Relaxed structures: MgAs2O6

Films of MgAs2O6 with (11-20) faces were cut to different thicknesses. Each has the bulk's composition, and bare surfaces. Indices refer to the conventional cell of the ordered crystal (P-31m). The in-plane lattice was held at the bulk's, and all atoms relaxed.

MgAs2O6 (P-31m), relaxed in PBEsol (GPAW):
{"group": "P-31m", "cell": {"a": 4.807, "c": 4.562}, "sites": [["As", "2d", "1/3", "2/3", 0.5], ["Mg", "1a", 0, 0, 0], ["O", "6k", 0, 0.3627, 0.2748]]}

The (11-20) surface of MgAs2O6 (P-31m), 4.8 Å film, relaxed in HSE06 (VASP):
18
Lattice="8.2522 0 0 0 4.5514 0 0 0 17.1407" pbc="T T F"
O 2.599 3.288 6.481
O 5.653 3.288 6.481
O 0 3.555 6.762
As 1.388 2.661 7.434
As 6.864 2.661 7.434
Mg 4.126 4.22 7.418
O 0 1.46 7.776
O 2.582 1.242 8.081
O 5.67 1.242 8.081
O 1.544 3.31 9.06
O 6.708 3.31 9.06
O 4.126 3.091 9.364
Mg 0 0.331 9.723
As 2.738 1.891 9.707
As 5.514 1.891 9.707
O 4.126 0.996 10.379
O 1.527 1.263 10.66
O 6.725 1.263 10.66

The (11-20) surface of MgAs2O6 (P-31m), 4.8 Å film, relaxed in PBEsol (GPAW):
18
Lattice="8.3258 0 0 0 4.5624 0 0 0 17.1407" pbc="T T F"
O 2.633 3.314 6.457
O 5.693 3.314 6.457
O 0 3.568 6.716
As 1.407 2.671 7.418
As 6.919 2.671 7.418
Mg 4.163 4.229 7.451
O 0 1.439 7.774
O 2.614 1.225 8.074
O 5.712 1.225 8.074
O 1.549 3.338 9.066
O 6.777 3.338 9.066
O 4.163 3.123 9.367
Mg 0 0.333 9.69
As 2.756 1.892 9.723
As 5.57 1.892 9.723
O 4.163 0.995 10.425
O 1.53 1.248 10.684
O 6.796 1.248 10.684

The (11-20) surface of MgAs2O6 (P-31m), 4.8 Å film, relaxed in r2SCAN (VASP):
18
Lattice="8.2696 0 0 0 4.5316 0 0 0 17.1407" pbc="T T F"
O 2.616 3.286 6.479
O 5.654 3.286 6.479
O 0 3.517 6.715
As 1.396 2.642 7.42
As 6.874 2.642 7.42
Mg 4.135 4.225 7.439
O 0 1.426 7.788
O 2.606 1.222 8.09
O 5.663 1.222 8.09
O 1.529 3.309 9.051
O 6.741 3.309 9.051
O 4.135 3.106 9.353
Mg 0 0.307 9.701
As 2.739 1.89 9.721
As 5.531 1.89 9.721
O 4.135 1.015 10.426
O 1.519 1.246 10.661
O 6.751 1.246 10.661

The (11-20) surface of MgAs2O6 (P-31m), 7.2 Å film, relaxed in HSE06 (VASP):
27
Lattice="8.2522 0 0 0 4.5514 0 0 0 19.5412" pbc="T T F"
O 2.594 3.343 6.476
O 5.658 3.343 6.476
O 0 3.519 6.685
As 1.386 2.632 7.383
As 6.866 2.632 7.383
Mg 4.126 4.324 7.388
O 0 1.436 7.715
O 2.569 1.387 8.195
O 5.683 1.387 8.195
O 1.454 3.369 9.004
O 6.798 3.369 9.004
O 4.126 3.314 9.184
Mg 0 0 9.771
As 2.735 2.276 9.771
As 5.517 2.276 9.771
O 4.126 1.237 10.358
O 1.454 1.182 10.537
O 6.798 1.182 10.537
O 2.569 3.165 11.346
O 5.683 3.165 11.346
O 0 3.116 11.827
Mg 4.126 0.227 12.153
As 1.386 1.92 12.159
As 6.866 1.92 12.159
O 0 1.032 12.856
O 2.594 1.208 13.065
O 5.658 1.208 13.065

The (11-20) surface of MgAs2O6 (P-31m), 7.2 Å film, relaxed in PBEsol (GPAW):
27
Lattice="8.3258 0 0 0 4.5624 0 0 0 19.5412" pbc="T T F"
O 2.628 3.377 6.448
O 5.698 3.377 6.448
O 0 3.522 6.622
As 1.405 2.636 7.354
As 6.921 2.636 7.354
Mg 4.163 4.37 7.4
O 0 1.414 7.721
O 2.604 1.367 8.177
O 5.722 1.367 8.177
O 1.467 3.392 8.997
O 6.858 3.392 8.997
O 4.163 3.344 9.185
Mg 0 0 9.771
As 2.758 2.281 9.771
As 5.567 2.281 9.771
O 4.163 1.219 10.356
O 1.467 1.171 10.544
O 6.858 1.171 10.544
O 2.604 3.196 11.364
O 5.722 3.196 11.364
O 0 3.148 11.821
Mg 4.163 0.193 12.141
As 1.405 1.926 12.187
As 6.921 1.926 12.187
O 0 1.041 12.919
O 2.628 1.186 13.093
O 5.698 1.186 13.093

The (11-20) surface of MgAs2O6 (P-31m), 7.2 Å film, relaxed in r2SCAN (VASP):
27
Lattice="8.2696 0 0 0 4.5316 0 0 0 19.5412" pbc="T T F"
O 2.609 3.345 6.483
O 5.66 3.345 6.483
O 0 3.467 6.641
As 1.397 2.604 7.371
As 6.873 2.604 7.371
Mg 4.135 4.351 7.408
O 0 1.398 7.752
O 2.591 1.355 8.192
O 5.678 1.355 8.192
O 1.455 3.355 8.998
O 6.814 3.355 8.998
O 4.135 3.31 9.178
Mg 0 0 9.771
As 2.742 2.266 9.771
As 5.528 2.266 9.771
O 4.135 1.222 10.363
O 1.455 1.177 10.543
O 6.814 1.177 10.543
O 2.591 3.176 11.349
O 5.678 3.176 11.349
O 0 3.134 11.789
Mg 4.135 0.181 12.133
As 1.397 1.928 12.17
As 6.873 1.928 12.17
O 0 1.065 12.9
O 2.609 1.187 13.059
O 5.66 1.187 13.059

The (11-20) surface of MgAs2O6 (P-31m), 9.6 Å film, relaxed in HSE06 (VASP):
36
Lattice="8.2522 0 0 0 4.5514 0 0 0 21.9418" pbc="T T F"
O 2.597 3.401 6.471
O 5.655 3.401 6.471
O 0 3.662 6.717
As 1.372 2.735 7.384
As 6.88 2.735 7.384
Mg 4.126 4.371 7.38
O 0 1.542 7.665
O 2.539 1.425 8.182
O 5.713 1.425 8.182
O 1.468 3.434 9.022
O 6.784 3.434 9.022
O 4.126 3.324 9.159
As 2.733 2.281 9.743
As 5.52 2.281 9.743
Mg 0 0.029 9.948
O 4.126 1.255 10.338
O 1.473 1.309 10.626
O 6.78 1.309 10.626
O 2.654 3.243 11.316
O 5.599 3.243 11.316
O 0 3.297 11.604
Mg 4.126 4.523 11.994
As 1.394 2.27 12.199
As 6.859 2.27 12.199
O 0 1.227 12.783
O 2.658 1.117 12.92
O 5.594 1.117 12.92
O 1.587 3.126 13.76
O 6.665 3.126 13.76
O 4.126 3.009 14.277
Mg 0 0.181 14.561
As 2.754 1.817 14.558
As 5.498 1.817 14.558
O 4.126 0.889 15.225
O 1.529 1.151 15.47
O 6.723 1.151 15.47

The (11-20) surface of MgAs2O6 (P-31m), 9.6 Å film, relaxed in PBEsol (GPAW):
36
Lattice="8.3258 0 0 0 4.5624 0 0 0 21.9418" pbc="T T F"
O 2.633 3.43 6.435
O 5.692 3.43 6.435
O 0 3.662 6.644
As 1.392 2.737 7.348
As 6.934 2.737 7.348
Mg 4.163 4.416 7.386
O 0 1.517 7.668
O 2.574 1.4 8.153
O 5.752 1.4 8.153
O 1.481 3.454 9.006
O 6.845 3.454 9.006
O 4.163 3.349 9.15
As 2.758 2.281 9.734
As 5.568 2.281 9.734
Mg 0 0.043 9.91
O 4.163 1.235 10.34
O 1.485 1.293 10.622
O 6.841 1.293 10.622
O 2.678 3.27 11.319
O 5.648 3.27 11.319
O 0 3.328 11.602
Mg 4.163 4.52 12.032
As 1.405 2.281 12.208
As 6.921 2.281 12.208
O 0 1.214 12.792
O 2.682 1.108 12.936
O 5.644 1.108 12.936
O 1.589 3.162 13.788
O 6.737 3.162 13.788
O 4.163 3.045 14.274
Mg 0 0.146 14.555
As 2.771 1.825 14.594
As 5.555 1.825 14.594
O 4.163 0.901 15.298
O 1.53 1.133 15.507
O 6.796 1.133 15.507

The (11-20) surface of MgAs2O6 (P-31m), 9.6 Å film, relaxed in r2SCAN (VASP):
36
Lattice="8.2696 0 0 0 4.5316 0 0 0 21.9418" pbc="T T F"
O 2.614 3.385 6.477
O 5.656 3.385 6.477
O 0 3.582 6.666
As 1.386 2.688 7.375
As 6.884 2.688 7.375
Mg 4.135 4.384 7.402
O 0 1.486 7.724
O 2.566 1.38 8.182
O 5.704 1.38 8.182
O 1.47 3.41 9.012
O 6.8 3.41 9.012
O 4.135 3.309 9.155
As 2.742 2.262 9.747
As 5.527 2.262 9.747
Mg 0 0.048 9.893
O 4.135 1.232 10.36
O 1.475 1.289 10.625
O 6.795 1.289 10.625
O 2.66 3.243 11.317
O 5.609 3.243 11.317
O 0 3.3 11.582
Mg 4.135 4.484 12.049
As 1.392 2.27 12.195
As 6.877 2.27 12.195
O 0 1.223 12.787
O 2.665 1.122 12.93
O 5.605 1.122 12.93
O 1.569 3.152 13.76
O 6.701 3.152 13.76
O 4.135 3.046 14.218
Mg 0 0.147 14.539
As 2.749 1.844 14.567
As 5.521 1.844 14.567
O 4.135 0.95 15.276
O 1.521 1.147 15.465
O 6.749 1.147 15.465
